Relaxed structures from a DFT study of Sb on Si's site at the perfect 60° dislocation in Si (Fd-3m)

They can include metastable forms and reference structures, such as a clean host or a free molecule. Learned potentials proposed many of the starting structures, and made any amorphous part.

The defect in the dipole's cell (SbSi575, charge +1), relaxed in r2SCAN:
576
Lattice="18.2425 -18.9558 -1.0481 21.6862 18.9558 0.6063 0 0 15.3992" pbc="T T T"
Si 23.807 -0.393 -0.184
Si 25.942 0.458 -0.194
Si 17.622 -2.762 -0.062
Si 19.823 -16.202 0.008
Si 22.108 -15.406 0.021
Si 20.043 -6.724 0.05
Si 22.254 -5.926 0.048
Si 15.473 -3.599 0.006
Si 22.091 -3.562 -0.035
Si 24.294 -2.729 -0.016
Si 15.497 -15.422 0.065
Si 15.641 -13.073 0.134
Si 22.27 -13.039 0.07
Si 24.543 -12.282 0.111
Si 17.846 -12.247 0.087
Si 17.889 -9.889 0.106
Si 24.582 -9.889 0.108
Si 20.1 -9.086 0.081
Si 13.498 -6.834 0.144
Si 26.805 -6.684 0.121
Si 15.639 -5.951 0.086
Sb 29.131 -3.272 0.117
Si 11.298 -3.181 0.142
Si 13.539 -9.151 0.174
Si 26.839 -9.104 0.167
Si 29.094 -5.94 0.188
Si 11.34 -9.881 0.342
Si 10.892 -0.933 0.331
Si 31.787 -2.578 0.361
Si 32.282 -0.253 0.446
Si 9.128 -6.144 0.481
Si 38.802 -0.424 0.51
Si 34.553 0.427 0.514
Si 6.913 -6.784 0.603
Si 9.144 -3.858 0.587
Si 34.966 2.756 0.728
Si 4.994 -2.748 0.755
Si 30.793 3.845 0.895
Si 33.024 6.77 0.879
Si 5.437 -0.413 0.968
Si 7.711 0.307 1.038
Si 1.151 0.411 0.972
Si 30.809 6.131 1
Si 8.401 2.616 1.133
Si 28.597 9.867 1.14
Si 29.052 0.914 1.15
Si 28.638 3.164 1.34
Si 10.841 3.285 1.341
Si 10.841 5.738 1.296
Si 26.437 6.819 1.337
Si 13.092 9.051 1.314
Si 26.398 9.137 1.307
Si 24.305 13.067 1.348
Si 17.677 5.91 1.432
Si 24.293 5.943 1.395
Si 13.095 6.625 1.359
Si 19.887 6.709 1.431
Si 19.838 9.072 1.4
Si 15.348 9.854 1.374
Si 22.049 9.878 1.375
Si 15.402 12.248 1.371
Si 22.099 12.237 1.394
Si 17.675 13.017 1.412
Si 24.462 15.418 1.417
Si 15.621 2.722 1.495
Si 22.304 2.752 1.542
Si 17.828 3.545 1.515
Si 24.452 3.591 1.476
Si 17.848 15.385 1.461
Si 20.13 16.188 1.474
Si 13.973 -0.46 1.674
Si 20.531 -0.412 1.726
Si 16.111 0.386 1.662
Si 22.705 0.41 1.736
Si 27.163 -0.244 1.769
Si 18.762 -15.398 1.946
Si 18.748 -3.57 1.879
Si 14.373 -2.81 1.925
Si 20.93 -2.759 1.869
Si 16.526 -16.234 1.97
Si 18.929 -13.038 2.002
Si 21.168 -12.24 1.997
Si 21.215 -9.872 2.006
Si 16.794 -9.098 2.036
Si 23.453 -9.085 2.023
Si 16.734 -6.745 2.012
Si 23.41 -6.705 1.986
Si 18.918 -5.929 1.967
Si 25.646 -5.891 2.03
Si 12.363 -3.91 2.046
Si 25.495 -3.507 1.952
Si 14.577 -12.26 2.067
Si 14.61 -9.924 2.095
Si 27.971 -9.933 2.115
Si 12.434 -6.191 2.122
Si 27.686 -2.549 2.14
Si 30.247 -6.655 2.168
Si 32.534 -5.894 2.246
Si 10.236 -9.163 2.305
Si 32.694 -3.509 2.33
Si 31.175 0.72 2.273
Si 10.229 -6.863 2.366
Si 35.029 -2.758 2.358
Si 35.517 -0.423 2.442
Si 8.126 -2.953 2.546
Si 37.785 0.384 2.457
Si 5.866 -5.964 2.551
Si 5.94 -3.638 2.648
Si 33.959 3.619 2.672
Si 10.846 -0.901 2.775
Si 31.753 2.946 2.763
Si 34.056 5.948 2.775
Si 2.194 -0.399 2.897
Si 4.481 0.403 2.936
Si 8.569 -0.671 2.959
Si 4.954 2.74 2.994
Si 29.716 6.83 2.976
Si 29.698 9.132 3.036
Si 7.3 3.46 3.06
Si 7.418 5.851 3.094
Si 27.55 6.051 3.242
Si 9.707 6.588 3.199
Si 11.967 9.872 3.229
Si 25.309 9.936 3.226
Si 12.148 2.621 3.322
Si 14.287 5.872 3.306
Si 16.521 6.688 3.345
Si 23.188 6.731 3.319
Si 16.486 9.067 3.309
Si 23.137 9.085 3.294
Si 18.724 9.857 3.325
Si 18.779 12.225 3.336
Si 25.346 12.262 3.259
Si 21.019 13.029 3.33
Si 25.549 2.816 3.422
Si 14.395 3.49 3.384
Si 21.171 3.56 3.447
Si 27.644 3.726 3.372
Si 21.005 5.918 3.362
Si 21.198 15.388 3.389
Si 23.44 16.219 3.371
Si 12.688 0.303 3.502
Si 18.989 2.748 3.461
Si 17.217 -0.425 3.63
Si 19.379 0.401 3.623
Si 23.915 -0.385 3.683
Si 26.073 0.512 3.701
Si 22.09 -3.556 3.819
Si 17.629 -2.768 3.795
Si 19.825 -16.197 3.86
Si 15.47 -15.429 3.902
Si 22.107 -15.396 3.871
Si 22.271 -13.031 3.92
Si 17.841 -12.252 3.935
Si 20.098 -9.087 3.93
Si 20.044 -6.722 3.897
Si 15.638 -5.958 3.942
Si 22.256 -5.923 3.898
Si 15.484 -3.604 3.851
Si 11.221 -3.001 3.855
Si 24.299 -2.735 3.851
Si 15.631 -13.075 3.972
Si 24.544 -12.27 3.959
Si 17.886 -9.891 3.954
Si 24.589 -9.878 3.957
Si 26.845 -9.083 4.018
Si 13.511 -6.873 4.049
Si 26.833 -6.658 3.975
Si 29.081 -5.769 4.037
Si 29.082 -3.315 4.015
Si 13.543 -9.183 4.054
Si 11.337 -9.904 4.197
Si 31.514 -2.628 4.198
Si 32.071 -0.294 4.21
Si 9.137 -6.098 4.319
Si 34.414 0.415 4.327
Si 6.924 -6.757 4.445
Si 9.136 -3.8 4.411
Si 38.815 -0.43 4.369
Si 5.019 -2.749 4.621
Si 34.927 2.74 4.562
Si 33.015 6.744 4.737
Si 1.141 0.418 4.818
Si 30.801 3.789 4.772
Si 5.539 -0.424 4.858
Si 30.801 6.087 4.863
Si 7.882 0.286 4.976
Si 8.433 2.622 4.994
Si 28.6 9.891 4.984
Si 26.424 6.86 5.131
Si 26.395 9.17 5.127
Si 10.856 3.292 5.2
Si 10.847 5.742 5.152
Si 24.294 5.951 5.241
Si 13.099 6.625 5.214
Si 13.095 9.046 5.174
Si 15.348 9.853 5.227
Si 22.049 9.879 5.226
Si 15.401 12.245 5.23
Si 22.101 12.239 5.247
Si 24.311 13.063 5.21
Si 15.61 2.722 5.342
Si 28.716 2.987 5.324
Si 24.44 3.599 5.334
Si 17.673 5.907 5.284
Si 19.885 6.706 5.284
Si 19.838 9.071 5.252
Si 17.674 13.013 5.264
Si 17.858 15.378 5.325
Si 24.478 15.417 5.281
Si 20.134 16.185 5.327
Si 22.297 2.757 5.385
Si 17.823 3.54 5.365
Si 13.841 -0.505 5.497
Si 16.006 0.375 5.497
Si 20.543 -0.413 5.557
Si 22.705 0.414 5.552
Si 18.751 -3.574 5.734
Si 20.931 -2.76 5.722
Si 27.244 -0.311 5.682
Si 16.508 -16.232 5.812
Si 18.752 -15.402 5.794
Si 21.164 -12.243 5.848
Si 23.41 -6.708 5.836
Si 18.925 -5.931 5.818
Si 12.29 -3.74 5.809
Si 25.531 -3.51 5.798
Si 14.375 -2.813 5.763
Si 18.924 -13.042 5.852
Si 14.594 -12.275 5.923
Si 21.213 -9.874 5.856
Si 16.799 -9.097 5.887
Si 23.452 -9.088 5.873
Si 16.743 -6.743 5.862
Si 12.386 -6.065 5.938
Si 25.644 -5.893 5.877
Si 27.776 -2.633 5.874
Si 14.628 -9.95 5.955
Si 27.974 -9.921 5.962
Si 30.232 -6.617 5.987
Si 10.24 -9.145 6.145
Si 32.52 -5.871 6.089
Si 32.645 -3.48 6.128
Si 10.221 -6.843 6.206
Si 34.994 -2.753 6.19
Si 35.468 -0.417 6.248
Si 31.371 0.659 6.224
Si 37.757 0.387 6.285
Si 5.884 -5.959 6.407
Si 8.188 -2.952 6.42
Si 29.092 0.887 6.403
Si 5.986 -3.629 6.512
Si 34.001 3.625 6.535
Si 31.814 2.941 6.635
Si 34.073 5.951 6.63
Si 2.175 -0.395 6.729
Si 4.443 0.416 6.747
Si 4.954 2.747 6.836
Si 29.707 6.851 6.815
Si 8.771 -0.729 6.916
Si 7.3 3.477 6.9
Si 7.418 5.864 6.938
Si 29.701 9.151 6.876
Si 9.708 6.601 7.046
Si 27.572 3.896 7.134
Si 27.502 6.178 7.058
Si 23.142 9.089 7.145
Si 11.962 9.902 7.07
Si 25.327 9.911 7.086
Si 25.365 12.248 7.114
Si 12.151 2.589 7.181
Si 14.392 3.478 7.238
Si 14.284 5.863 7.16
Si 21.013 5.917 7.213
Si 16.517 6.683 7.196
Si 23.196 6.737 7.168
Si 16.483 9.063 7.161
Si 18.72 9.855 7.176
Si 18.776 12.222 7.188
Si 21.014 13.025 7.181
Si 21.192 15.385 7.241
Si 23.427 16.224 7.215
Si 18.992 2.748 7.311
Si 25.558 2.801 7.253
Si 21.174 3.557 7.299
Si 17.215 -0.421 7.444
Si 12.752 0.276 7.425
Si 23.817 -0.399 7.516
Si 19.39 0.401 7.452
Si 25.954 0.45 7.505
Si 17.618 -2.763 7.637
Si 19.824 -16.201 7.708
Si 22.109 -15.403 7.721
Si 20.043 -6.725 7.749
Si 22.254 -5.927 7.747
Si 15.471 -3.599 7.706
Si 22.096 -3.562 7.664
Si 24.303 -2.737 7.683
Si 15.483 -15.431 7.765
Si 15.636 -13.081 7.833
Si 22.273 -13.035 7.77
Si 17.842 -12.251 7.787
Si 24.547 -12.273 7.811
Si 17.887 -9.892 7.805
Si 24.592 -9.878 7.807
Si 20.098 -9.087 7.781
Si 13.497 -6.834 7.844
Si 26.84 -6.652 7.82
Si 15.638 -5.951 7.786
Si 29.097 -3.305 7.835
Si 11.299 -3.181 7.841
Si 13.539 -9.151 7.873
Si 26.848 -9.078 7.866
Si 29.093 -5.759 7.884
Si 11.34 -9.88 8.041
Si 31.54 -2.628 8.05
Si 10.892 -0.933 8.031
Si 32.233 -0.32 8.143
Si 9.128 -6.143 8.181
Si 38.8 -0.425 8.21
Si 34.508 0.4 8.214
Si 6.914 -6.784 8.303
Si 9.144 -3.858 8.287
Si 34.95 2.735 8.427
Si 4.997 -2.748 8.454
Si 30.793 3.846 8.594
Si 33.024 6.77 8.578
Si 5.439 -0.412 8.667
Si 7.713 0.308 8.737
Si 1.15 0.412 8.672
Si 30.809 6.131 8.699
Si 29.045 0.92 8.848
Si 8.401 2.617 8.832
Si 28.597 9.867 8.84
Si 28.638 3.168 9.038
Si 10.841 3.286 9.041
Si 10.841 5.739 8.995
Si 26.437 6.82 9.036
Si 13.089 9.057 9.013
Si 26.398 9.138 9.007
Si 24.306 13.067 9.048
Si 17.677 5.91 9.132
Si 24.293 5.945 9.092
Si 13.094 6.63 9.059
Si 19.887 6.709 9.13
Si 19.839 9.071 9.1
Si 15.344 9.86 9.073
Si 22.049 9.878 9.075
Si 22.1 12.236 9.094
Si 15.394 12.255 9.071
Si 17.668 13.02 9.111
Si 24.465 15.417 9.116
Si 15.621 2.721 9.194
Si 22.304 2.752 9.239
Si 17.827 3.545 9.214
Si 24.451 3.594 9.167
Si 17.838 15.388 9.161
Si 20.124 16.189 9.174
Si 13.973 -0.46 9.373
Si 20.53 -0.412 9.424
Si 27.181 -0.285 9.448
Si 16.111 0.385 9.362
Si 22.705 0.41 9.429
Si 18.759 -15.399 9.644
Si 18.745 -3.571 9.577
Si 25.534 -3.5 9.636
Si 14.373 -2.81 9.626
Si 20.926 -2.76 9.562
Si 16.523 -16.236 9.667
Si 18.928 -13.039 9.701
Si 21.167 -12.239 9.695
Si 21.216 -9.872 9.705
Si 16.793 -9.099 9.736
Si 23.454 -9.083 9.721
Si 16.734 -6.746 9.711
Si 23.414 -6.704 9.683
Si 18.917 -5.93 9.666
Si 25.647 -5.885 9.718
Si 12.362 -3.91 9.746
Si 27.774 -2.603 9.677
Si 14.576 -12.262 9.766
Si 14.61 -9.925 9.794
Si 27.974 -9.926 9.809
Si 30.232 -6.624 9.83
Si 12.434 -6.191 9.822
Si 32.521 -5.881 9.943
Si 10.236 -9.163 10.004
Si 32.645 -3.495 9.979
Si 34.995 -2.759 10.046
Si 31.169 0.717 9.962
Si 10.229 -6.864 10.066
Si 35.507 -0.428 10.133
Si 8.127 -2.953 10.246
Si 37.777 0.382 10.153
Si 5.867 -5.964 10.251
Si 5.941 -3.638 10.348
Si 33.957 3.617 10.368
Si 10.846 -0.901 10.475
Si 31.752 2.94 10.46
Si 34.055 5.946 10.474
Si 2.195 -0.399 10.595
Si 4.482 0.404 10.635
Si 8.569 -0.671 10.658
Si 4.955 2.741 10.693
Si 29.716 6.83 10.675
Si 29.698 9.132 10.736
Si 7.3 3.462 10.759
Si 7.419 5.853 10.792
Si 27.55 6.052 10.942
Si 9.708 6.594 10.896
Si 11.962 9.896 10.918
Si 25.31 9.936 10.926
Si 12.149 2.621 11.021
Si 14.288 5.87 11.002
Si 16.521 6.689 11.043
Si 23.189 6.73 11.017
Si 16.485 9.068 11.006
Si 23.137 9.084 10.994
Si 18.723 9.857 11.023
Si 18.778 12.225 11.032
Si 25.347 12.261 10.959
Si 21.019 13.028 11.029
Si 25.548 2.818 11.108
Si 14.395 3.489 11.082
Si 21.171 3.56 11.145
Si 27.644 3.726 11.07
Si 21.006 5.918 11.062
Si 21.201 15.388 11.084
Si 23.442 16.219 11.068
Si 12.689 0.302 11.202
Si 18.989 2.748 11.16
Si 17.217 -0.426 11.329
Si 19.379 0.401 11.321
Si 23.912 -0.383 11.377
Si 26.07 0.514 11.358
Si 22.086 -3.557 11.506
Si 17.629 -2.768 11.494
Si 24.294 -2.735 11.515
Si 19.825 -16.197 11.557
Si 15.469 -15.429 11.6
Si 22.107 -15.396 11.569
Si 22.271 -13.031 11.618
Si 17.84 -12.252 11.634
Si 20.098 -9.087 11.628
Si 20.044 -6.722 11.595
Si 15.638 -5.958 11.641
Si 22.256 -5.924 11.593
Si 15.484 -3.604 11.551
Si 29.086 -3.318 11.635
Si 11.221 -3.001 11.556
Si 15.63 -13.076 11.671
Si 24.544 -12.271 11.657
Si 17.886 -9.892 11.653
Si 24.589 -9.878 11.654
Si 26.845 -9.083 11.712
Si 13.51 -6.874 11.749
Si 26.833 -6.658 11.662
Si 29.082 -5.77 11.722
Si 13.542 -9.184 11.753
Si 11.336 -9.905 11.897
Si 31.514 -2.626 11.883
Si 32.069 -0.292 11.9
Si 9.137 -6.098 12.019
Si 34.413 0.415 12.021
Si 6.924 -6.757 12.145
Si 9.136 -3.8 12.111
Si 38.816 -0.43 12.061
Si 5.019 -2.749 12.32
Si 34.926 2.74 12.259
Si 33.014 6.743 12.436
Si 1.142 0.418 12.514
Si 30.8 3.787 12.468
Si 5.539 -0.424 12.557
Si 30.8 6.085 12.562
Si 7.882 0.286 12.675
Si 8.434 2.622 12.692
Si 28.6 9.891 12.684
Si 10.847 5.742 12.848
Si 26.425 6.859 12.831
Si 26.395 9.169 12.827
Si 10.856 3.293 12.899
Si 24.294 5.949 12.939
Si 13.1 6.625 12.907
Si 13.095 9.046 12.855
Si 15.348 9.854 12.923
Si 22.05 9.878 12.926
Si 15.401 12.247 12.917
Si 22.101 12.238 12.945
Si 24.311 13.063 12.909
Si 15.61 2.722 13.041
Si 28.715 2.986 13.025
Si 24.441 3.595 13.027
Si 17.673 5.907 12.983
Si 19.886 6.706 12.983
Si 19.838 9.071 12.95
Si 17.674 13.013 12.96
Si 17.858 15.378 12.999
Si 24.478 15.417 12.98
Si 20.135 16.185 13.017
Si 22.296 2.758 13.083
Si 17.824 3.539 13.064
Si 13.841 -0.505 13.196
Si 16.007 0.374 13.197
Si 22.703 0.415 13.246
Si 20.542 -0.413 13.255
Si 18.753 -3.573 13.432
Si 20.934 -2.76 13.416
Si 27.671 -2.583 13.384
Si 27.219 -0.259 13.352
Si 16.512 -16.229 13.509
Si 18.755 -15.402 13.492
Si 21.165 -12.243 13.546
Si 23.404 -6.711 13.534
Si 18.926 -5.931 13.517
Si 12.29 -3.741 13.509
Si 25.477 -3.521 13.477
Si 14.376 -2.813 13.463
Si 18.924 -13.041 13.55
Si 14.594 -12.275 13.622
Si 21.212 -9.875 13.555
Si 16.799 -9.096 13.586
Si 23.451 -9.091 13.571
Si 16.743 -6.742 13.562
Si 12.386 -6.065 13.638
Si 25.641 -5.902 13.564
Si 14.628 -9.949 13.654
Si 27.972 -9.926 13.656
Si 30.248 -6.646 13.653
Si 10.24 -9.146 13.845
Si 32.532 -5.881 13.789
Si 32.693 -3.49 13.783
Si 10.221 -6.843 13.905
Si 35.028 -2.753 13.877
Si 35.479 -0.412 13.939
Si 31.375 0.663 13.915
Si 37.765 0.388 13.981
Si 5.883 -5.959 14.107
Si 8.188 -2.952 14.12
Si 29.096 0.881 14.106
Si 5.984 -3.629 14.212
Si 34.003 3.627 14.233
Si 31.813 2.946 14.333
Si 34.073 5.953 14.329
Si 2.173 -0.395 14.427
Si 4.442 0.415 14.445
Si 4.953 2.746 14.534
Si 29.707 6.85 14.514
Si 8.771 -0.729 14.615
Si 7.3 3.475 14.599
Si 7.417 5.861 14.636
Si 29.701 9.15 14.576
Si 9.707 6.596 14.744
Si 27.572 3.893 14.835
Si 27.502 6.176 14.758
Si 23.143 9.086 14.844
Si 11.969 9.879 14.761
Si 25.327 9.911 14.786
Si 25.364 12.248 14.814
Si 12.151 2.59 14.88
Si 14.392 3.479 14.937
Si 14.284 5.864 14.856
Si 21.013 5.917 14.913
Si 16.517 6.683 14.894
Si 23.197 6.734 14.868
Si 16.483 9.063 14.857
Si 18.72 9.855 14.874
Si 18.777 12.222 14.883
Si 21.015 13.025 14.879
Si 21.19 15.385 14.935
Si 23.425 16.224 14.912
Si 18.992 2.748 15.011
Si 25.554 2.808 14.954
Si 21.175 3.557 14.999
Si 17.216 -0.421 15.145
Si 12.752 0.276 15.125
Si 19.391 0.4 15.152
